Relaxed point defects in La3Sc5O12 (Ia-3d)

Each is one defect in a periodic cell, named by the atoms that it adds and removes. Nearby atoms may have rearranged, and its site needn't be the most stable one. Unless it was free, the lattice is the bulk crystal's, which may come from another functional.

O in place of one Sc atom (La12O49Sc19, charge +2, atomic moments summing to 0.8 μB), loosely relaxed in r2SCAN:
80
Lattice="6.5796 6.5796 -6.5796 6.5796 6.5796 6.5796 6.5796 -6.5796 -6.5796" pbc="T T T"
O 12.846 0.736 -11.14
Sc 11.516 -0.002 -9.868
Sc 9.879 3.265 -9.846
O 14.593 2.518 -9.505
O 10.179 1.273 -9.145
Sc 13.228 3.269 -8.229
O 9.17 3.683 -7.867
O 8.445 -0.379 -7.36
O 7.293 -4.569 -6.958
O 12.454 1.949 -6.985
O 13.879 4.631 -6.913
La 9.851 1.632 -6.651
Sc 9.804 -1.653 -6.582
Sc 6.598 -6.541 -6.541
Sc 6.553 -0.076 -6.469
Sc 9.916 4.957 -6.535
La 16.458 4.967 -6.531
O 7.198 1.945 -6.369
O 11.145 -0.365 -5.928
O 15.102 6.98 -5.885
O 8.646 6.317 -5.788
O 15.725 2.931 -5.281
O 10.602 3.587 -5.286
O 9.268 -3.053 -5.237
Sc 6.573 3.241 -4.965
La 13.147 3.19 -4.955
La 6.602 -3.359 -4.926
O 12.868 5.712 -4.776
O 6.955 -0.751 -4.606
O 13.502 0.684 -4.62
O 9.5 1.27 -4.071
O 16.743 5.314 -4.027
O 5.25 2.588 -3.654
O 7.908 3.971 -3.701
O 10.673 7.805 -3.647
O 14.433 9.114 -3.594
Sc 9.873 3.191 -3.371
La 14.764 6.549 -3.351
La 4.922 -0.004 -3.294
Sc 8.223 0.003 -3.294
La 11.535 0.019 -3.301
Sc 16.429 3.312 -3.317
Sc 9.914 -3.162 -3.201
La 8.263 6.514 -3.249
O 11.524 6.897 -3.073
O 11.84 2.505 -2.963
O 14.434 4.01 -2.961
O 5.311 -2.628 -2.937
O 2.935 1.332 -2.594
O 9.514 -1.289 -2.546
O 10.111 5.055 -2.37
O 12.419 7.429 -2.174
O 6.931 0.764 -2.019
O 6.287 5.837 -2.025
La 6.573 3.325 -1.669
Sc 13.104 3.321 -1.661
La 13.198 10.051 -1.643
O 9.143 2.976 -1.356
O 3.979 3.703 -1.352
O 10.618 9.601 -1.268
O 4.598 -0.336 -0.796
O 11.196 0.366 -0.697
O 8.566 6.928 -0.709
O 12.416 4.595 -0.307
La 3.279 1.663 -0.175
Sc 6.561 0.058 -0.099
Sc 9.869 1.666 -0.025
Sc 6.571 6.557 -0.015
Sc 9.884 8.236 -0.019
La 9.851 4.935 0.115
O 5.803 1.976 0.327
O 7.285 4.575 0.368
O 12.484 11.232 0.406
O 11.175 6.929 0.749
O 10.575 2.905 1.339
Sc 6.554 3.252 1.65
O 9.522 5.252 2.612
O 5.289 4.075 2.951
Sc 8.224 6.585 3.285
O 6.956 5.9 4.636

O in place of one Sc atom (La12O49Sc19, charge -2, atomic moments summing to 0.9 μB), loosely relaxed in r2SCAN:
80
Lattice="6.5796 6.5796 -6.5796 6.5796 6.5796 6.5796 6.5796 -6.5796 -6.5796" pbc="T T T"
O 12.79 0.715 -11.147
Sc 9.863 3.245 -9.864
Sc 11.476 -0.012 -9.846
O 14.616 2.491 -9.514
O 10.167 1.285 -9.129
Sc 13.222 3.179 -8.244
O 9.137 3.627 -7.872
O 8.558 -0.436 -7.214
O 13.921 4.568 -7.06
O 7.298 -4.589 -6.931
O 12.432 1.942 -6.927
Sc 6.591 0.012 -6.582
La 9.849 1.611 -6.574
Sc 13.128 6.516 -6.578
Sc 9.894 -1.689 -6.54
Sc 9.867 4.918 -6.547
La 16.435 4.948 -6.524
Sc 6.586 6.571 -6.54
O 7.352 1.956 -6.099
O 15.106 6.944 -5.898
O 11.177 -0.365 -5.849
O 8.567 6.236 -5.842
O 15.72 2.924 -5.275
O 10.567 3.601 -5.264
O 9.271 -3.058 -5.233
La 6.609 -3.336 -4.918
Sc 6.559 3.295 -4.917
La 13.114 3.366 -4.945
O 12.94 5.683 -4.747
O 6.957 -0.791 -4.564
O 13.503 0.685 -4.588
O 10.453 7.453 -4.365
O 9.544 1.299 -4.004
O 16.79 5.255 -4.039
O 11.307 8.334 -3.787
O 7.879 4 -3.65
O 14.449 9.183 -3.69
O 5.244 2.559 -3.643
La 4.956 -0.045 -3.314
Sc 8.228 0.023 -3.291
Sc 9.869 3.325 -3.254
Sc 16.435 3.314 -3.32
La 14.525 6.571 -3.298
Sc 9.916 -3.161 -3.205
La 11.533 0.049 -3.246
La 8.34 6.471 -3.215
O 5.306 -2.675 -2.931
O 11.839 2.576 -2.916
O 14.468 3.982 -2.916
O 2.935 1.309 -2.607
O 9.524 -1.281 -2.548
O 10.046 5.168 -2.403
O 6.903 0.716 -2.023
O 6.239 5.848 -1.973
O 12.978 7.448 -1.817
La 6.588 3.257 -1.636
Sc 13.139 3.313 -1.638
La 13.168 9.794 -1.629
O 9.104 2.845 -1.309
O 3.994 3.651 -1.345
O 10.572 9.571 -1.262
O 4.57 -0.409 -0.801
O 11.191 0.355 -0.689
O 8.539 6.929 -0.661
O 12.448 4.582 -0.295
La 3.277 1.608 -0.178
La 9.903 4.918 -0.054
Sc 9.862 1.637 0.032
Sc 6.568 6.539 0.031
Sc 9.883 8.213 0.004
O 5.812 1.951 0.241
O 7.226 4.535 0.385
O 12.444 11.181 0.353
O 11.186 6.93 0.753
O 10.615 2.927 1.325
Sc 6.446 3.205 1.665
O 9.554 5.236 2.604
O 5.305 4.182 2.994
Sc 8.234 6.544 3.271
O 6.984 5.927 4.651

La in place of one O atom (La13O47Sc20, charge +1), loosely relaxed in r2SCAN:
80
Lattice="6.5796 6.5796 -6.5796 6.5796 6.5796 6.5796 6.5796 -6.5796 -6.5796" pbc="T T T"
O 12.861 0.687 -11.228
Sc 11.498 -0.002 -9.969
O 14.482 2.526 -9.531
O 10.202 1.293 -9.205
Sc 13.181 3.335 -8.279
O 9.452 3.877 -7.789
O 8.537 -0.302 -7.399
O 12.354 2.016 -7.079
O 13.897 4.655 -6.977
O 7.302 -4.576 -6.921
Sc 12.966 0.06 -6.77
Sc 9.804 -1.587 -6.618
La 9.832 1.715 -6.596
La 16.384 4.922 -6.568
O 7.277 2.014 -6.307
Sc 10.313 5.029 -6.193
O 8.649 6.193 -6.18
O 11.101 -0.314 -5.921
O 15.016 6.952 -5.827
O 9.138 -2.894 -5.27
O 15.65 2.787 -5.229
O 10.626 3.415 -5.139
La 6.597 -3.268 -4.984
Sc 6.608 3.336 -4.984
La 13.115 3.285 -4.977
O 12.195 5.726 -4.999
O 6.959 -0.687 -4.716
O 16.778 5.27 -4.093
O 10.163 7.867 -4.036
O 9.464 1.281 -3.949
O 5.241 2.636 -3.703
O 7.919 4.024 -3.669
O 14.499 9.237 -3.585
La 4.981 0.138 -3.488
Sc 3.382 -3.275 -3.287
Sc 9.839 -3.288 -3.312
Sc 8.191 -0.048 -3.31
Sc 16.41 3.324 -3.275
La 8.202 6.595 -3.267
Sc 11.457 6.557 -3.347
La 14.831 6.646 -3.304
La 11.447 -0.03 -3.248
Sc 9.854 3.211 -3.232
O 5.349 -2.556 -3.045
O 14.434 4.152 -2.996
O 11.874 2.468 -2.898
O 9.464 -1.357 -2.558
O 10.193 5.26 -2.578
O 2.846 1.368 -2.468
O 6.197 5.815 -2.085
O 12.807 7.3 -2.104
O 6.914 0.789 -2.049
Sc 2.425 -0.718 -1.804
La 6.547 3.316 -1.688
Sc 13.198 3.282 -1.691
La 13.055 9.847 -1.676
O 9.072 2.962 -1.261
O 4.012 3.717 -1.337
O 10.606 9.553 -1.342
O 4.526 -0.293 -0.99
O 11.107 0.334 -0.689
O 8.521 6.941 -0.658
O 12.436 4.598 -0.417
Sc 6.531 0.036 -0.137
Sc 13.119 0.04 -0.054
Sc 13.179 6.574 -0.1
Sc 9.906 8.226 -0.071
Sc 9.796 1.641 0.025
La 3.326 1.763 0.009
La 9.915 4.926 -0.048
O 5.883 2.026 0.324
O 12.462 11.211 0.294
O 7.281 4.807 0.508
O 11.228 6.926 0.588
O 10.566 2.938 1.294
Sc 6.616 3.341 1.647
La 8.063 7.063 2.365
O 9.552 5.294 2.758
O 5.239 3.984 2.904
O 6.99 5.956 4.469

La in place of one O atom (La13O47Sc20, charge +3, atomic moments summing to 1.2 μB), loosely relaxed in r2SCAN:
80
Lattice="6.5796 6.5796 -6.5796 6.5796 6.5796 6.5796 6.5796 -6.5796 -6.5796" pbc="T T T"
O 12.856 0.692 -11.232
Sc 11.489 -0.028 -10.001
Sc 9.982 3.275 -9.863
O 14.498 2.529 -9.53
O 10.229 1.275 -9.187
Sc 13.199 3.307 -8.265
O 9.45 3.889 -7.768
O 8.515 -0.304 -7.386
O 12.421 2.021 -6.977
O 13.891 4.643 -6.951
O 7.316 -4.563 -6.923
Sc 12.958 0.017 -6.815
Sc 9.811 -1.571 -6.613
La 9.814 1.718 -6.586
La 16.415 4.954 -6.601
O 7.265 2.014 -6.301
Sc 10.313 5.055 -6.155
O 8.638 6.198 -6.185
O 11.122 -0.288 -5.914
O 15.021 6.943 -5.817
O 9.138 -2.869 -5.272
O 15.613 2.639 -5.2
O 10.627 3.417 -5.148
La 6.6 -3.257 -4.977
Sc 6.597 3.345 -4.987
La 13.051 3.402 -4.984
O 12.184 5.742 -5
O 6.942 -0.69 -4.702
O 16.753 5.246 -4.117
O 10.163 7.875 -4.051
O 9.471 1.28 -3.978
O 5.249 2.636 -3.683
O 7.924 4.019 -3.68
O 14.512 9.217 -3.568
La 5.013 0.11 -3.442
Sc 9.853 -3.271 -3.328
Sc 8.208 -0.046 -3.322
La 11.431 -0.032 -3.254
Sc 16.418 3.322 -3.289
La 8.199 6.599 -3.301
Sc 11.46 6.586 -3.339
La 14.825 6.667 -3.278
Sc 9.841 3.197 -3.24
O 14.4 4.113 -3.051
O 5.36 -2.574 -3.021
O 11.893 2.468 -2.927
O 9.49 -1.337 -2.558
O 10.199 5.265 -2.598
O 2.848 1.324 -2.528
O 6.186 5.812 -2.095
O 12.788 7.318 -2.074
O 6.923 0.77 -2.048
Sc 2.412 -0.732 -1.778
La 6.557 3.304 -1.691
Sc 13.189 3.287 -1.685
La 13.055 9.854 -1.678
O 10.614 9.576 -1.357
O 9.082 2.949 -1.275
O 3.966 3.706 -1.345
O 4.514 -0.284 -0.97
O 11.106 0.345 -0.695
O 8.5 6.945 -0.654
O 12.418 4.613 -0.426
Sc 6.543 0.057 -0.132
Sc 13.109 0.06 -0.051
La 9.929 4.914 -0.104
Sc 13.155 6.587 -0.078
Sc 9.898 8.232 -0.132
Sc 9.79 1.643 0.037
La 3.322 1.784 0.027
O 5.892 2.035 0.317
O 12.447 11.226 0.288
O 7.292 4.819 0.509
O 11.15 6.928 0.653
O 10.562 2.96 1.292
Sc 6.639 3.338 1.648
La 8.149 6.984 2.326
O 9.57 5.27 2.811
O 5.255 3.993 2.894
O 6.994 5.982 4.456

La in place of one O atom (La13O47Sc20, charge +5), loosely relaxed in r2SCAN:
80
Lattice="6.5796 6.5796 -6.5796 6.5796 6.5796 6.5796 6.5796 -6.5796 -6.5796" pbc="T T T"
O 12.782 0.731 -11.311
Sc 11.47 0.036 -10.017
O 14.458 2.467 -9.539
O 10.257 1.346 -9.144
Sc 13.16 3.267 -8.279
O 9.487 3.923 -7.694
O 8.591 -0.265 -7.319
O 13.865 4.666 -7.03
O 7.371 -4.59 -6.928
Sc 13 -0.05 -6.922
O 12.523 2.001 -6.847
Sc 9.875 -1.546 -6.551
La 16.399 4.969 -6.62
La 9.866 1.743 -6.529
O 7.253 1.999 -6.287
Sc 10.363 5.093 -6.061
O 8.638 6.176 -6.108
O 11.255 -0.275 -5.829
O 15.015 6.944 -5.835
O 9.136 -2.858 -5.266
O 15.624 2.704 -5.149
La 6.575 -3.231 -5.025
Sc 6.502 3.318 -5.018
O 10.692 3.457 -5.031
La 13.135 3.593 -5.012
O 12.185 5.821 -4.986
O 6.934 -0.717 -4.702
O 16.761 5.289 -4.113
O 10.168 7.875 -4.064
O 9.522 1.277 -3.932
O 5.187 2.619 -3.692
O 7.851 4.012 -3.738
O 14.501 9.229 -3.558
La 8.172 6.612 -3.537
La 4.984 0.086 -3.446
Sc 3.378 -3.282 -3.297
Sc 9.809 -3.308 -3.316
Sc 8.189 -0.038 -3.326
O 12.712 1.922 -3.313
Sc 9.625 3.259 -3.275
Sc 16.43 3.397 -3.274
Sc 11.442 6.595 -3.289
La 11.4 -0.165 -3.247
La 14.838 6.706 -3.233
O 5.328 -2.564 -3.036
O 14.428 4.216 -3.005
O 9.463 -1.346 -2.553
O 2.777 1.317 -2.556
O 10.111 5.281 -2.621
O 6.244 5.874 -2.18
O 6.895 0.794 -2.073
O 12.799 7.305 -2.053
Sc 13.28 3.163 -1.762
Sc 2.404 -0.796 -1.725
La 6.505 3.297 -1.687
La 13.031 9.813 -1.677
O 10.572 9.543 -1.358
O 9.107 2.94 -1.309
O 3.987 3.743 -1.325
O 4.472 -0.284 -0.952
O 11.113 0.402 -0.77
O 12.424 4.53 -0.534
Sc 6.542 0.093 -0.159
O 8.45 6.963 -0.195
Sc 13.062 0.048 -0.086
La 9.898 4.923 -0.112
Sc 13.182 6.55 -0.08
Sc 9.779 1.654 0.035
La 3.321 1.801 0.018
Sc 9.935 8.249 -0.036
O 5.863 2.024 0.301
O 7.193 4.687 0.345
O 12.373 11.229 0.269
O 11.181 6.892 0.662
O 10.5 3.014 1.292
Sc 6.612 3.304 1.638
La 8.009 7.181 2.374
O 5.227 3.981 2.89
O 9.432 5.356 2.878
O 7.017 5.881 4.508

La in place of one O atom (La13O47Sc20, charge -1), loosely relaxed in r2SCAN:
80
Lattice="6.5796 6.5796 -6.5796 6.5796 6.5796 6.5796 6.5796 -6.5796 -6.5796" pbc="T T T"
O 12.821 0.757 -11.171
Sc 9.865 -3.256 -9.861
Sc 11.495 0.008 -9.928
Sc 9.908 3.27 -9.861
O 14.492 2.617 -9.48
O 10.2 1.295 -9.18
Sc 13.175 3.262 -8.157
O 9.162 3.609 -7.896
O 8.621 -0.278 -7.274
O 12.396 1.662 -7.262
O 7.359 -4.67 -6.89
O 13.831 4.631 -6.829
Sc 9.853 -1.652 -6.579
Sc 6.643 -0.049 -6.566
La 16.451 4.917 -6.579
Sc 9.824 4.95 -6.617
La 9.95 1.652 -6.549
Sc 6.565 6.548 -6.531
O 7.283 1.972 -6.206
O 15.132 6.961 -5.888
O 11.226 -0.426 -5.825
O 8.547 6.214 -5.824
La 14.106 1.627 -5.446
O 9.12 -2.92 -5.275
O 10.521 3.697 -5.263
La 6.59 -3.293 -4.914
Sc 6.552 3.268 -4.925
O 6.963 -0.745 -4.59
La 12.843 3.871 -4.649
O 12.731 6.185 -4.572
O 9.521 1.322 -4.051
O 16.767 5.306 -4.049
O 10.151 7.94 -4.024
O 7.889 3.996 -3.67
O 5.276 2.511 -3.611
O 14.473 9.167 -3.637
Sc 9.876 -3.227 -3.313
La 4.925 0 -3.341
Sc 8.255 -0.002 -3.308
La 8.214 6.562 -3.32
La 11.577 0.124 -3.242
Sc 9.802 3.294 -3.248
Sc 11.456 6.737 -3.195
La 14.814 6.66 -3.247
O 5.298 -2.603 -2.903
O 14.518 4.221 -2.836
O 11.654 2.611 -2.683
O 9.541 -1.281 -2.552
O 2.919 1.347 -2.604
O 10.237 5.299 -2.595
O 6.193 5.626 -2.189
O 6.936 0.677 -1.998
O 12.789 7.349 -1.892
La 6.594 3.143 -1.689
Sc 13.259 3.174 -1.652
La 13.169 9.885 -1.637
O 10.693 9.563 -1.411
O 9.087 2.9 -1.324
O 4.005 3.643 -1.299
O 4.585 -0.351 -0.73
O 11.198 0.327 -0.693
O 8.549 6.857 -0.727
O 12.583 4.533 -0.353
Sc 6.432 6.217 -0.302
Sc 10.118 8.161 -0.177
Sc 6.581 0.047 -0.033
La 3.296 1.646 0.007
Sc 9.886 1.639 -0.029
La 9.828 4.912 0.045
O 7.325 4.432 0.212
O 5.819 1.981 0.336
O 12.403 11.183 0.416
O 11.249 6.807 0.706
O 10.597 2.91 1.308
O 9.578 9.454 1.252
Sc 6.58 3.282 1.635
O 9.579 5.211 2.606
O 5.264 3.993 2.895
Sc 8.278 6.417 3.529
O 6.887 5.738 4.722

La in place of one O atom (La13O47Sc20, charge -3), loosely relaxed in r2SCAN:
80
Lattice="6.5796 6.5796 -6.5796 6.5796 6.5796 6.5796 6.5796 -6.5796 -6.5796" pbc="T T T"
O 12.765 0.764 -11.164
Sc 11.531 -0.013 -9.828
O 14.468 2.596 -9.503
O 10.202 1.27 -9.141
Sc 13.124 3.258 -8.177
O 9.085 3.59 -7.84
O 8.553 -0.236 -7.265
O 12.281 1.87 -6.967
O 13.879 4.65 -6.989
O 7.322 -4.6 -6.895
Sc 9.767 -1.664 -6.584
La 9.919 1.653 -6.568
La 16.481 4.886 -6.557
Sc 9.765 4.952 -6.564
Sc 13.174 6.556 -6.556
Sc 6.643 -0.215 -6.479
Sc 12.91 -0.209 -6.514
O 6.686 1.974 -6.266
La 14.789 1.907 -6.023
O 11.064 -0.405 -5.753
O 8.526 6.283 -5.823
O 15.134 6.957 -5.8
O 9.091 -2.948 -5.279
O 10.459 3.652 -5.282
La 6.536 -3.328 -4.923
Sc 6.082 3.273 -4.919
La 12.905 3.495 -4.823
O 7.029 -0.862 -4.55
O 12.78 5.961 -4.531
O 9.419 1.296 -4.086
O 16.882 5.228 -3.973
O 10.239 7.964 -4.047
O 7.672 3.869 -3.75
O 14.418 9.09 -3.591
Sc 9.883 -3.234 -3.327
Sc 8.203 -0.014 -3.251
O 5.242 2.358 -3.335
Sc 9.664 3.271 -3.316
La 14.814 6.506 -3.281
La 8.236 6.642 -3.299
Sc 11.418 6.595 -3.254
Sc 16.423 9.834 -3.275
La 4.891 -0.068 -3.207
La 11.466 0.097 -3.229
O 5.22 -2.623 -2.912
O 11.648 2.554 -2.868
O 10.117 5.195 -2.868
O 14.497 4.186 -2.749
O 9.545 -1.266 -2.578
O 2.965 1.216 -2.381
O 6.339 5.893 -1.978
O 6.946 0.663 -1.91
O 12.528 7.214 -1.765
La 6.56 3.219 -1.67
Sc 13.171 3.178 -1.699
La 13.223 10.131 -1.693
O 10.805 9.734 -1.513
O 9.043 2.942 -1.323
O 3.98 3.678 -1.266
O 9.402 7.104 -1.074
O 11.154 0.417 -0.698
O 4.613 -0.449 -0.633
O 12.553 4.48 -0.358
Sc 11.03 8.114 -0.359
Sc 13.141 0.067 0.009
La 3.314 1.653 -0.015
Sc 9.818 1.686 -0.003
La 9.671 5.077 0.2
O 5.813 1.922 0.345
O 7.205 4.499 0.323
O 12.474 11.324 0.31
O 11.311 6.563 0.945
O 10.489 9.413 1.14
O 10.524 2.944 1.343
Sc 6.548 3.201 1.645
O 9.432 5.198 2.74
O 5.282 4.094 2.827
Sc 8.207 6.733 3.174
Sc 9.77 9.74 3.212
O 6.89 5.991 4.564

La in place of one O atom (La13O47Sc20, charge +2, atomic moments summing to 0.4 μB), loosely relaxed in r2SCAN:
80
Lattice="6.5796 6.5796 -6.5796 6.5796 6.5796 6.5796 6.5796 -6.5796 -6.5796" pbc="T T T"
O 12.862 0.692 -11.231
Sc 11.5 -0.023 -9.993
Sc 9.976 3.285 -9.861
O 14.492 2.526 -9.536
O 10.226 1.273 -9.197
Sc 13.197 3.322 -8.277
O 9.452 3.862 -7.785
O 8.527 -0.307 -7.39
O 12.392 2.033 -7.022
O 13.886 4.649 -6.96
O 7.31 -4.562 -6.929
Sc 12.979 0.05 -6.792
Sc 9.819 -1.572 -6.608
La 9.827 1.719 -6.591
La 16.405 4.942 -6.589
O 7.275 2.016 -6.305
Sc 10.303 5.037 -6.19
O 8.638 6.2 -6.177
O 11.125 -0.287 -5.915
O 15.017 6.942 -5.822
O 9.138 -2.874 -5.27
O 15.614 2.714 -5.212
O 10.628 3.413 -5.138
La 6.594 -3.266 -4.981
Sc 6.605 3.337 -4.984
La 13.069 3.362 -4.993
O 12.199 5.735 -4.999
O 6.944 -0.688 -4.708
O 16.76 5.258 -4.112
O 9.456 1.284 -3.963
O 10.169 7.872 -4.046
O 5.246 2.642 -3.689
O 7.921 4.021 -3.672
O 14.509 9.221 -3.582
La 4.994 0.128 -3.464
Sc 9.848 -3.285 -3.32
Sc 8.196 -0.049 -3.317
Sc 16.409 3.319 -3.289
La 8.208 6.59 -3.292
Sc 11.466 6.572 -3.344
La 14.83 6.666 -3.287
La 11.423 -0.034 -3.239
Sc 9.847 3.204 -3.234
O 5.36 -2.567 -3.032
O 14.402 4.125 -3.039
O 11.892 2.46 -2.918
O 9.469 -1.354 -2.553
O 10.209 5.257 -2.594
O 2.86 1.35 -2.512
O 6.196 5.82 -2.085
O 12.803 7.31 -2.088
O 6.92 0.784 -2.05
Sc 2.434 -0.729 -1.787
La 6.551 3.318 -1.687
Sc 13.185 3.292 -1.688
La 13.06 9.861 -1.676
O 9.073 2.963 -1.263
O 3.98 3.716 -1.342
O 10.604 9.559 -1.343
O 4.522 -0.273 -0.98
O 11.101 0.34 -0.69
O 8.517 6.931 -0.696
O 12.421 4.611 -0.418
Sc 13.122 0.047 -0.056
Sc 6.532 0.053 -0.135
La 9.921 4.924 -0.06
Sc 13.164 6.586 -0.087
Sc 9.876 8.228 -0.098
Sc 9.788 1.641 0.03
La 3.317 1.778 0.018
O 5.891 2.038 0.316
O 12.449 11.219 0.301
O 7.288 4.829 0.523
O 11.189 6.945 0.622
O 10.572 2.938 1.291
Sc 6.63 3.343 1.648
La 8.074 6.964 2.396
O 9.588 5.267 2.76
O 5.246 3.982 2.9
O 6.982 5.952 4.474

La in place of one O atom (La13O47Sc20, charge +4, atomic moments summing to 0.7 μB), loosely relaxed in r2SCAN:
80
Lattice="6.5796 6.5796 -6.5796 6.5796 6.5796 6.5796 6.5796 -6.5796 -6.5796" pbc="T T T"
O 12.788 0.728 -11.303
Sc 11.479 0.032 -10.01
Sc 16.396 3.264 -9.887
O 14.464 2.457 -9.545
O 10.259 1.336 -9.151
Sc 13.176 3.263 -8.279
O 9.48 3.886 -7.735
O 8.598 -0.272 -7.318
O 13.861 4.672 -7.036
O 7.362 -4.586 -6.927
Sc 13.021 -0.039 -6.91
O 12.51 2.002 -6.866
La 16.391 4.96 -6.61
Sc 9.885 -1.546 -6.545
La 9.869 1.743 -6.544
O 7.26 2.002 -6.294
Sc 10.334 5.062 -6.135
O 8.625 6.183 -6.106
O 11.265 -0.276 -5.824
O 15.009 6.942 -5.83
O 9.142 -2.857 -5.261
O 15.597 2.74 -5.154
La 6.573 -3.238 -5.021
Sc 6.513 3.313 -5.017
O 10.676 3.452 -5.044
La 13.132 3.565 -5.011
O 12.185 5.808 -4.998
O 6.934 -0.713 -4.705
O 16.765 5.292 -4.112
O 10.176 7.874 -4.061
O 9.503 1.276 -3.93
O 5.184 2.627 -3.701
O 7.858 4.006 -3.73
O 14.502 9.234 -3.569
La 4.971 0.101 -3.459
La 8.186 6.599 -3.539
Sc 3.379 -3.257 -3.28
Sc 8.183 -0.045 -3.323
O 12.635 1.976 -3.265
Sc 9.645 3.257 -3.276
Sc 16.416 3.39 -3.279
Sc 11.448 6.58 -3.301
La 11.392 -0.151 -3.228
La 14.843 6.711 -3.245
O 5.346 -2.569 -3.028
O 14.423 4.225 -3.002
O 10.121 5.275 -2.611
O 9.452 -1.358 -2.546
O 2.785 1.35 -2.545
O 6.255 5.875 -2.17
O 6.9 0.802 -2.073
O 12.808 7.302 -2.069
Sc 13.272 3.186 -1.75
Sc 2.406 -0.741 -1.742
La 6.516 3.301 -1.685
La 13.044 9.831 -1.675
O 9.115 2.945 -1.304
O 3.994 3.75 -1.326
O 10.569 9.537 -1.341
O 4.481 -0.257 -0.97
O 11.097 0.391 -0.754
O 12.422 4.543 -0.518
Sc 6.529 0.087 -0.16
O 8.466 6.952 -0.228
Sc 13.069 0.043 -0.089
La 9.904 4.929 -0.08
Sc 13.184 6.552 -0.088
Sc 9.776 1.655 0.042
La 3.321 1.799 0.015
Sc 9.92 8.253 -0.004
O 5.863 2.027 0.301
O 12.382 11.224 0.281
O 7.198 4.686 0.352
O 11.205 6.91 0.644
O 10.522 2.995 1.295
Sc 6.606 3.305 1.64
La 7.962 7.101 2.453
O 9.496 5.344 2.804
O 5.223 3.97 2.895
O 6.968 5.877 4.499

La in place of one O atom (La13O47Sc20, charge -2, atomic moments summing to 0.6 μB), loosely relaxed in r2SCAN:
80
Lattice="6.5796 6.5796 -6.5796 6.5796 6.5796 6.5796 6.5796 -6.5796 -6.5796" pbc="T T T"
O 12.773 0.77 -11.171
Sc 11.519 -0.005 -9.857
O 14.456 2.599 -9.483
O 10.213 1.284 -9.135
Sc 13.073 3.239 -8.195
O 9.087 3.601 -7.851
O 8.542 -0.239 -7.275
O 7.331 -4.592 -6.889
O 12.299 1.883 -6.892
O 13.86 4.549 -6.944
Sc 6.574 -6.509 -6.571
Sc 9.756 -1.666 -6.591
Sc 12.877 -0.225 -6.553
La 9.879 1.66 -6.566
La 16.512 4.889 -6.555
Sc 9.767 4.956 -6.566
Sc 13.178 6.538 -6.558
Sc 6.64 -0.219 -6.48
O 6.703 1.971 -6.275
La 14.815 1.966 -6.03
O 11.047 -0.383 -5.782
O 8.534 6.288 -5.819
O 15.139 6.919 -5.811
O 9.093 -2.946 -5.275
O 10.452 3.659 -5.272
La 6.543 -3.333 -4.922
Sc 6.099 3.267 -4.92
La 12.876 3.488 -4.795
O 7.025 -0.869 -4.557
O 12.789 5.935 -4.536
O 9.418 1.3 -4.088
O 16.86 5.227 -3.969
O 10.231 7.961 -4.04
O 7.678 3.88 -3.739
O 14.415 9.089 -3.597
Sc 9.883 -3.233 -3.325
Sc 8.205 -0.021 -3.262
O 5.259 2.358 -3.327
Sc 9.66 3.273 -3.313
La 14.806 6.504 -3.274
La 8.236 6.642 -3.297
Sc 11.42 6.589 -3.267
Sc 16.406 9.844 -3.291
La 4.891 -0.069 -3.211
La 11.458 0.092 -3.221
O 5.204 -2.616 -2.919
O 11.648 2.553 -2.871
O 10.123 5.196 -2.819
O 14.483 4.178 -2.733
O 9.545 -1.265 -2.57
O 2.965 1.224 -2.394
O 6.309 5.909 -1.99
O 6.953 0.631 -1.904
O 12.518 7.203 -1.77
La 6.572 3.211 -1.667
Sc 13.158 3.179 -1.68
La 13.227 10.14 -1.697
O 10.814 9.739 -1.514
O 9.047 2.936 -1.318
O 3.984 3.676 -1.265
O 9.373 7.121 -1.04
O 11.164 0.414 -0.699
O 4.619 -0.447 -0.632
Sc 11.046 8.117 -0.367
O 12.501 4.479 -0.349
La 3.322 1.653 -0.009
Sc 9.812 1.666 -0.003
La 9.745 5.047 0.135
O 7.237 4.551 0.325
O 12.484 11.325 0.315
O 5.845 1.916 0.355
O 11.307 6.58 0.945
O 10.509 9.411 1.149
O 10.515 2.934 1.335
Sc 6.565 3.227 1.637
O 9.417 5.208 2.69
O 5.283 4.102 2.815
Sc 8.202 6.745 3.168
Sc 9.791 9.751 3.232
O 6.902 5.999 4.557
